Relaxed structures from a DFT study of K at the Σ5 (310)[001] symmetric tilt grain boundary in fcc Au

They can include metastable forms and reference structures, such as a clean host or a free molecule. Learned potentials proposed many of the starting structures, and made any amorphous part.

A periodic cell (Au73K), relaxed in r2SCAN with the first 13 atoms held:
74
Lattice="4.1245 6.5214 0 -4.1245 6.5214 0 0 0 24.7819" pbc="T T T"
Au 1.026 4.708 0.21
Au -3.099 6.746 0.444
Au -0.873 2.308 0.667
Au -1.187 8.827 0.663
Au 1.033 7.198 1.321
Au -1.129 5.269 1.932
Au 3.186 5.262 1.931
Au -1.05 7.106 22.863
Au 3.113 7.107 22.861
Au 1.032 2.493 23.344
Au 1.032 8.75 23.654
Au -1.59 4.627 24.039
Au -0.486 11.145 24.031
Au 1.048 9.812 2.396
Au 1.055 3.253 2.578
Au -1.006 7.872 3.242
Au 3.144 7.872 3.237
Au 1.078 5.938 3.845
Au -3.064 5.979 3.772
Au -0.982 4.021 4.465
Au -0.957 10.533 4.466
Au 1.104 2.088 5.144
Au 1.107 8.635 5.126
Au -0.937 6.691 5.784
Au 3.178 6.681 5.78
Au -2.992 4.786 6.357
Au 1.137 4.753 6.413
Au -0.916 2.83 7.073
Au -0.92 9.354 7.067
Au -2.978 7.422 7.723
Au 1.192 7.429 7.728
Au -0.858 5.516 8.342
Au 3.216 5.498 8.359
Au 1.195 10.162 8.896
Au 1.122 3.52 9.013
Au -0.84 8.084 9.634
Au -0.795 1.62 9.722
Au -2.861 6.299 10.332
Au 1.206 6.217 10.382
Au -0.965 10.598 10.796
Au -0.879 4.523 10.953
Au 1.256 8.945 11.365
Au 3.334 6.499 12.143
Au -1.698 8.197 12.29
Au -0.358 2.541 12.667
Au 1.469 4.576 12.962
Au 0.313 10.748 13.265
Au -1.232 5.26 13.65
K 0.985 7.555 13.953
Au -3.266 7.215 14.339
Au -1.403 9.423 14.971
Au -1.026 2.972 15.29
Au 0.933 5.008 15.692
Au 0.945 11.38 15.826
Au -1.143 6.877 16.261
Au 3.027 6.877 16.346
Au 0.883 8.817 16.925
Au 0.978 2.257 17.072
Au -1.152 10.822 17.58
Au -1.081 4.357 17.733
Au 0.97 6.33 18.232
Au -3.162 6.26 18.37
Au -1.071 8.283 18.935
Au -1.119 1.789 18.954
Au 0.944 10.215 19.541
Au 0.997 3.765 19.605
Au 2.962 5.729 20.193
Au -0.966 5.751 20.229
Au -3.134 7.784 20.804
Au 1.008 7.728 20.927
Au -1.101 3.195 21.594
Au -1.012 9.708 21.587
Au -3.113 5.253 21.882
Au 1.025 5.185 22.266

A slab (Au74K), relaxed in r2SCAN with the first 13 atoms held:
75
Lattice="4.1245 6.5214 0 -4.1245 6.5214 0 0 0 36.54" pbc="T T F"
Au -1.081 7.122 14.094
Au 3.123 7.103 14.099
Au 1.027 2.547 14.554
Au 1.032 8.751 14.861
Au -1.549 4.609 15.233
Au -0.486 11.129 15.25
Au 1.041 4.746 16.232
Au -3.088 6.739 16.375
Au -0.86 2.296 16.656
Au -1.196 8.816 16.657
Au 1.034 7.236 17.334
Au -1.137 5.313 17.918
Au 3.206 5.315 17.925
K -1.013 3.187 5.324
Au -1.026 9.883 6.454
Au -3.151 5.278 6.971
Au 1.106 5.279 6.956
Au -1.022 7.136 7.327
Au 3.105 7.153 7.497
Au 0.983 2.511 8.006
Au 1.103 9.038 7.986
Au -1.013 4.511 8.62
Au -1.037 11.12 8.941
Au -3.02 6.577 9.48
Au 0.978 6.606 9.467
Au -1.026 2.012 10.059
Au -1.017 8.537 10.119
Au 1.001 3.95 10.74
Au 1.078 10.415 10.661
Au -0.975 5.885 11.366
Au 3.01 5.926 11.405
Au -3.106 7.904 11.983
Au 1.022 7.858 12.126
Au -1.065 3.265 12.748
Au -1.005 9.803 12.768
Au -3.096 5.314 13.087
Au 1.01 5.256 13.46
Au 1.035 9.823 18.42
Au 1.036 3.225 18.585
Au -1.046 7.829 19.27
Au 3.115 7.83 19.269
Au -3.087 5.886 19.859
Au 1.033 5.867 19.87
Au -1.045 3.932 20.481
Au -1.011 10.458 20.486
Au 1.039 1.978 21.174
Au 1.031 8.516 21.17
Au -1.024 6.534 21.846
Au 3.094 6.533 21.832
Au 1.022 4.593 22.468
Au 1.048 11.112 22.482
Au -1.026 2.647 23.1
Au -1.031 9.164 23.107
Au -3.085 7.214 23.776
Au 1.029 7.215 23.779
Au 3.097 5.223 24.407
Au -1.028 5.251 24.473
Au 1.016 3.302 25.074
Au 1.054 9.821 25.085
Au 3.096 7.855 25.69
Au -1.028 7.82 25.784
Au -3.085 5.923 26.396
Au 1.028 5.919 26.396
Au -1.03 10.416 26.996
Au -1.028 4.187 27.149
Au 0.966 2.014 27.583
Au 1.1 8.532 27.588
Au 3.094 6.425 28.267
Au 1.267 4.402 29.132
Au 0.799 10.926 29.129
Au -1.028 8.744 29.477
Au -1.03 2.742 29.595
Au -1.028 5.726 29.746
Au -3.261 7.221 30.044
Au 1.205 7.221 30.051

A slab (Au73K), relaxed in r2SCAN with the first 13 atoms held:
74
Lattice="4.1245 6.5214 0 -4.1245 6.5214 0 0 0 36.54" pbc="T T F"
Au -1.081 7.122 14.094
Au 3.123 7.103 14.099
Au 1.027 2.547 14.554
Au 1.032 8.751 14.861
Au -1.549 4.609 15.233
Au -0.486 11.129 15.25
Au 1.041 4.746 16.232
Au -3.088 6.739 16.375
Au -0.86 2.296 16.656
Au -1.196 8.816 16.657
Au 1.034 7.236 17.334
Au -1.137 5.313 17.918
Au 3.206 5.315 17.925
K 0.915 5.446 5.851
Au -0.874 9.604 6.516
Au -3.182 5.115 6.995
Au -1.326 7.132 7.549
Au 3.297 7.13 7.593
Au 1.358 9.014 7.941
Au 0.945 2.697 8.021
Au -0.962 4.579 8.676
Au -1.196 11.118 8.829
Au 0.958 6.585 9.282
Au -3.087 6.442 9.614
Au -1.03 2.004 10.109
Au -1.028 8.513 10.101
Au 1.001 10.345 10.67
Au 1 3.939 10.758
Au -0.938 5.898 11.375
Au 2.973 5.901 11.377
Au -3.108 7.9 12.005
Au 1.031 7.846 12.117
Au -1.069 3.274 12.75
Au -1.011 9.791 12.766
Au -3.098 5.305 13.069
Au 1.017 5.26 13.461
Au 1.034 9.824 18.421
Au 1.035 3.227 18.587
Au -1.047 7.833 19.273
Au 3.114 7.835 19.272
Au -3.087 5.891 19.86
Au 1.031 5.872 19.87
Au -1.046 3.937 20.484
Au -1.011 10.463 20.486
Au 1.037 1.984 21.178
Au 1.031 8.521 21.175
Au -1.025 6.54 21.85
Au 3.093 6.541 21.836
Au 1.021 4.603 22.472
Au 1.045 11.121 22.487
Au -1.026 2.658 23.105
Au -1.032 9.174 23.109
Au -3.086 7.224 23.781
Au 1.028 7.226 23.784
Au 3.096 5.234 24.412
Au -1.03 5.263 24.479
Au 1.016 3.314 25.08
Au 1.052 9.832 25.09
Au 3.095 7.867 25.697
Au -1.03 7.834 25.789
Au -3.087 5.935 26.402
Au 1.026 5.933 26.403
Au -1.032 10.43 27.003
Au -1.029 4.2 27.155
Au 0.966 2.028 27.59
Au 1.098 8.548 27.595
Au 3.094 6.438 28.274
Au 1.265 4.416 29.139
Au 0.797 10.94 29.14
Au -1.03 8.759 29.487
Au -1.031 2.755 29.602
Au -1.03 5.736 29.761
Au -3.262 7.235 30.053
Au 1.202 7.233 30.055

A slab (Au73K), relaxed in r2SCAN with the first 13 atoms held:
74
Lattice="4.1245 6.5214 0 -4.1245 6.5214 0 0 0 36.54" pbc="T T F"
Au -1.081 7.122 14.094
Au 3.123 7.103 14.099
Au 1.027 2.547 14.554
Au 1.032 8.751 14.861
Au -1.549 4.609 15.233
Au -0.486 11.129 15.25
Au 1.041 4.746 16.232
Au -3.088 6.739 16.375
Au -0.86 2.296 16.656
Au -1.196 8.816 16.657
Au 1.034 7.236 17.334
Au -1.137 5.313 17.918
Au 3.206 5.315 17.925
Au -1.03 9.871 6.512
Au -3.13 5.255 7.003
Au 1.079 5.255 6.987
Au -1.022 7.156 7.406
Au 3.102 7.124 7.487
Au 0.926 2.516 7.978
Au 1.155 9.043 7.959
Au -1.014 4.516 8.66
Au -1.044 11.134 8.946
Au -3.025 6.594 9.476
Au 0.98 6.625 9.468
Au -1.027 2.016 10.055
Au -1.02 8.559 10.118
Au 1.072 10.423 10.668
Au 1.002 3.962 10.756
Au -0.977 5.901 11.366
Au 3.014 5.931 11.405
Au -3.108 7.909 11.978
Au 1.026 7.862 12.123
Au -1.064 3.268 12.743
Au -1.004 9.806 12.768
Au -3.094 5.322 13.092
Au 1.008 5.263 13.467
Au 1.035 9.825 18.423
Au 1.035 3.228 18.59
Au -1.043 7.836 19.272
Au 3.112 7.838 19.271
Au -3.088 5.896 19.853
Au 1.035 5.87 19.869
Au -1.048 3.939 20.487
Au -1.007 10.459 20.489
Au 1.035 1.982 21.183
Au 1.035 8.521 21.184
Au -1.022 6.541 21.834
Au 3.093 6.543 21.834
Au 1.036 4.596 22.46
Au 1.034 11.124 22.479
Au -1.03 2.65 23.118
Au -1.025 9.17 23.119
Au -3.089 7.22 23.782
Au 1.035 7.209 23.796
Au -1.025 5.262 24.432
Au 3.096 5.262 24.432
Au 1.035 3.32 25.056
Au 1.035 9.801 25.096
Au -0.992 7.862 25.765
Au 3.063 7.864 25.767
Au -3.09 5.933 26.384
Au 1.037 5.928 26.432
Au -1.089 3.994 27.005
Au -0.965 10.514 27.006
Au 1.037 2.007 27.534
Au 1.034 8.438 27.85
Au -0.96 6.442 28.484
Au 3.03 6.441 28.488
Au 1.034 4.553 28.997
Au 1.035 11.057 29.151
Au -0.962 2.672 29.514
Au -1.092 9.196 29.518
Au -3.088 7.284 30.021
K 1.033 7.114 31.166

A slab (Au74), relaxed in r2SCAN with the first 13 atoms held:
74
Lattice="4.1245 6.5214 0 -4.1245 6.5214 0 0 0 36.54" pbc="T T F"
Au -1.081 7.122 14.094
Au 3.123 7.103 14.099
Au 1.027 2.547 14.554
Au 1.032 8.751 14.861
Au -1.549 4.609 15.233
Au -0.486 11.129 15.25
Au 1.041 4.746 16.232
Au -3.088 6.739 16.375
Au -0.86 2.296 16.656
Au -1.196 8.816 16.657
Au 1.034 7.236 17.334
Au -1.137 5.313 17.918
Au 3.206 5.315 17.925
Au -1.029 9.868 6.513
Au -3.129 5.252 7.006
Au 1.08 5.253 6.986
Au -1.022 7.153 7.408
Au 3.103 7.12 7.489
Au 0.927 2.513 7.979
Au 1.156 9.04 7.958
Au -1.012 4.513 8.66
Au -1.044 11.132 8.947
Au -3.025 6.592 9.478
Au 0.98 6.622 9.468
Au -1.028 2.014 10.056
Au -1.02 8.557 10.119
Au 1.072 10.422 10.668
Au 1.002 3.96 10.755
Au -0.977 5.9 11.367
Au 3.013 5.929 11.405
Au -3.108 7.908 11.979
Au 1.026 7.862 12.122
Au -1.064 3.268 12.744
Au -1.005 9.806 12.768
Au -3.094 5.321 13.091
Au 1.008 5.263 13.466
Au 1.034 9.825 18.417
Au 1.034 3.225 18.587
Au -1.046 7.831 19.272
Au 3.113 7.833 19.272
Au -3.089 5.888 19.86
Au 1.034 5.869 19.871
Au -1.046 3.935 20.484
Au -1.01 10.455 20.487
Au 1.034 1.979 21.18
Au 1.034 8.518 21.177
Au -1.025 6.536 21.838
Au 3.093 6.538 21.838
Au 1.035 4.596 22.465
Au 1.033 11.116 22.48
Au -1.026 2.647 23.111
Au -1.031 9.166 23.112
Au -3.09 7.207 23.787
Au 1.034 7.208 23.791
Au -1.029 5.262 24.443
Au 3.097 5.263 24.444
Au 1.034 3.307 25.056
Au 1.034 9.826 25.067
Au -1.028 7.852 25.751
Au 3.096 7.853 25.753
Au -3.091 5.938 26.441
Au 1.035 5.934 26.441
Au -1.027 3.989 27.013
Au -1.029 10.511 27.014
Au 1.035 2.059 27.606
Au 1.033 8.576 27.612
Au -1.026 6.394 28.455
Au 3.094 6.392 28.459
Au 1.033 4.531 29.148
Au 1.035 11.053 29.143
Au -1.028 2.639 29.571
Au -1.028 9.163 29.576
Au -3.089 7.303 30.051
Au 1.033 7.304 30.058

A slab (Au73K), relaxed in r2SCAN with the first 13 atoms held:
74
Lattice="4.1245 6.5214 0 -4.1245 6.5214 0 0 0 36.54" pbc="T T F"
Au -1.081 7.122 14.094
Au 3.123 7.103 14.099
Au 1.027 2.547 14.554
Au 1.032 8.751 14.861
Au -1.549 4.609 15.233
Au -0.486 11.129 15.25
Au 1.041 4.746 16.232
Au -3.088 6.739 16.375
Au -0.86 2.296 16.656
Au -1.196 8.816 16.657
Au 1.034 7.236 17.334
Au -1.137 5.313 17.918
Au 3.206 5.315 17.925
Au -1.031 9.874 6.507
Au -3.13 5.255 7.002
Au 1.079 5.256 6.984
Au -1.024 7.155 7.41
Au 3.101 7.124 7.492
Au 0.93 2.516 7.982
Au 1.149 9.042 7.962
Au -1.015 4.513 8.658
Au -1.045 11.131 8.944
Au -3.027 6.592 9.478
Au 0.979 6.622 9.47
Au -1.028 2.015 10.055
Au -1.021 8.557 10.118
Au 1.071 10.421 10.667
Au 1.001 3.962 10.757
Au -0.979 5.901 11.367
Au 3.014 5.93 11.403
Au -3.109 7.908 11.98
Au 1.025 7.862 12.124
Au -1.065 3.267 12.743
Au -1.007 9.805 12.767
Au -3.095 5.318 13.089
Au 1.008 5.262 13.465
Au 1.031 9.827 18.407
Au 1.036 3.222 18.586
Au -1.056 7.822 19.272
Au 3.117 7.834 19.261
Au -3.084 5.876 19.866
Au 1.031 5.87 19.866
Au -1.037 3.926 20.488
Au -1.013 10.451 20.483
Au 1.034 1.969 21.187
Au 1.025 8.505 21.156
Au 3.103 6.525 21.819
Au -1.017 6.531 21.868
Au 1.028 4.597 22.461
Au 1.064 11.102 22.482
Au -1.054 2.614 23.09
Au -1.016 9.181 23.085
Au -3.076 7.173 23.77
Au 1.049 7.151 23.808
Au -0.952 5.244 24.522
Au 3.083 5.216 24.473
Au 1.045 3.291 25.025
Au 1.002 9.882 25.088
Au -0.979 7.992 25.632
Au 3.036 7.766 25.662
Au -3.031 5.978 26.348
Au -0.921 3.738 26.93
Au 1.023 8.608 27.622
K 2.041 4.949 27.667
Au -0.139 1.167 28.228
Au -1.36 7.358 28.192
Au -2.61 4.787 28.816
Au -0.751 3.173 30.023
Au -0.324 9.53 29.979
Au 1.612 7.465 30.105
Au -0.673 5.996 30.484
Au -2.646 8.096 30.538
Au -0.29 12.435 30.472
Au 1.569 4.451 30.748

A slab (Au74), relaxed in r2SCAN with the first 13 atoms held:
74
Lattice="4.1245 6.5214 0 -4.1245 6.5214 0 0 0 36.54" pbc="T T F"
Au -1.081 7.122 14.094
Au 3.123 7.103 14.099
Au 1.027 2.547 14.554
Au 1.032 8.751 14.861
Au -1.549 4.609 15.233
Au -0.486 11.129 15.25
Au 1.041 4.746 16.232
Au -3.088 6.739 16.375
Au -0.86 2.296 16.656
Au -1.196 8.816 16.657
Au 1.034 7.236 17.334
Au -1.137 5.313 17.918
Au 3.206 5.315 17.925
Au -1.032 9.872 6.509
Au -3.132 5.253 7.005
Au 1.077 5.252 6.985
Au -1.025 7.155 7.41
Au 3.099 7.122 7.491
Au 0.924 2.514 7.975
Au 1.15 9.041 7.961
Au -1.016 4.513 8.66
Au -1.046 11.13 8.946
Au -3.027 6.594 9.477
Au 0.978 6.622 9.468
Au -1.029 2.015 10.055
Au -1.021 8.558 10.119
Au 1.07 10.422 10.668
Au 1 3.961 10.757
Au -0.979 5.902 11.367
Au 3.013 5.932 11.404
Au -3.108 7.909 11.979
Au 1.025 7.863 12.123
Au -1.064 3.267 12.744
Au -1.006 9.806 12.768
Au -3.095 5.321 13.09
Au 1.008 5.262 13.465
Au 1.031 9.826 18.421
Au 1.036 3.23 18.587
Au -1.053 7.828 19.266
Au 3.119 7.837 19.263
Au -3.086 5.88 19.863
Au 1.036 5.873 19.86
Au -1.045 3.935 20.491
Au -1.007 10.458 20.497
Au 1.042 1.985 21.174
Au 1.025 8.526 21.16
Au -1.021 6.538 21.835
Au 3.104 6.536 21.823
Au 1.043 4.606 22.466
Au 1.037 11.13 22.515
Au -1.023 2.649 23.091
Au -1.035 9.197 23.121
Au 1.052 7.207 23.742
Au -3.083 7.234 23.753
Au -0.99 5.223 24.431
Au 3.078 5.215 24.508
Au 1.002 9.81 25.085
Au 1.078 3.29 25.169
Au -1.051 7.942 25.678
Au 3.138 7.899 25.67
Au -3.08 5.921 26.251
Au 1.062 5.837 26.376
Au -0.936 3.899 27.014
Au 1.016 8.427 27.548
Au 3.206 6.542 28.074
Au -1.118 6.608 28.094
Au 0.996 10.96 28.659
Au -1.25 2.446 29.591
Au -0.754 8.94 29.712
Au 1.063 6.723 29.928
Au -3.09 7.35 29.979
Au 1.044 3.694 30.281
Au -1.192 5.228 30.467
Au 3.281 5.193 30.48

A slab (Au74K), relaxed in r2SCAN with the first 13 atoms held:
75
Lattice="4.1245 6.5214 0 -4.1245 6.5214 0 0 0 36.54" pbc="T T F"
Au -1.081 7.122 14.094
Au 3.123 7.103 14.099
Au 1.027 2.547 14.554
Au 1.032 8.751 14.861
Au -1.549 4.609 15.233
Au -0.486 11.129 15.25
Au 1.041 4.746 16.232
Au -3.088 6.739 16.375
Au -0.86 2.296 16.656
Au -1.196 8.816 16.657
Au 1.034 7.236 17.334
Au -1.137 5.313 17.918
Au 3.206 5.315 17.925
Au -1.029 9.873 6.512
Au -3.129 5.257 7.005
Au 1.081 5.258 6.987
Au -1.022 7.156 7.408
Au 3.103 7.126 7.494
Au 0.931 2.517 7.987
Au 1.153 9.043 7.964
Au -1.012 4.514 8.658
Au -1.044 11.134 8.946
Au -3.025 6.592 9.479
Au 0.98 6.623 9.469
Au -1.028 2.016 10.059
Au -1.02 8.559 10.118
Au 1.072 10.423 10.668
Au 1.002 3.962 10.756
Au -0.977 5.902 11.369
Au 3.013 5.931 11.406
Au -3.107 7.909 11.979
Au 1.025 7.863 12.123
Au -1.065 3.269 12.744
Au -1.005 9.807 12.767
Au -3.095 5.321 13.092
Au 1.009 5.262 13.466
Au 1.034 9.823 18.424
Au 1.035 3.226 18.587
Au -1.047 7.83 19.271
Au 3.114 7.832 19.27
Au -3.087 5.889 19.857
Au 1.032 5.868 19.868
Au -1.046 3.93 20.482
Au -1.01 10.456 20.485
Au 1.036 1.975 21.179
Au 1.031 8.513 21.176
Au -1.025 6.535 21.846
Au 3.092 6.534 21.834
Au 1.022 4.593 22.461
Au 1.045 11.113 22.476
Au -1.027 2.646 23.108
Au -1.032 9.161 23.11
Au -3.086 7.21 23.786
Au 1.027 7.21 23.79
Au 3.096 5.229 24.409
Au -1.03 5.259 24.459
Au 1.028 3.305 25.061
Au 1.038 9.824 25.071
Au 3.094 7.838 25.698
Au -1.03 7.815 25.802
Au -3.082 5.923 26.423
Au 1.021 5.92 26.424
Au -1.031 10.441 27.007
Au -1.03 4.116 27.08
Au 0.971 2.011 27.578
Au 1.092 8.529 27.583
Au 3.093 6.457 28.35
Au 1.163 4.452 29.042
Au 0.901 10.975 29.039
Au -1.029 8.874 29.506
Au -1.031 2.716 29.629
Au -1.03 5.674 30.057
Au -3.193 7.271 30.085
Au 1.135 7.27 30.09
K 3.096 4.938 31.683
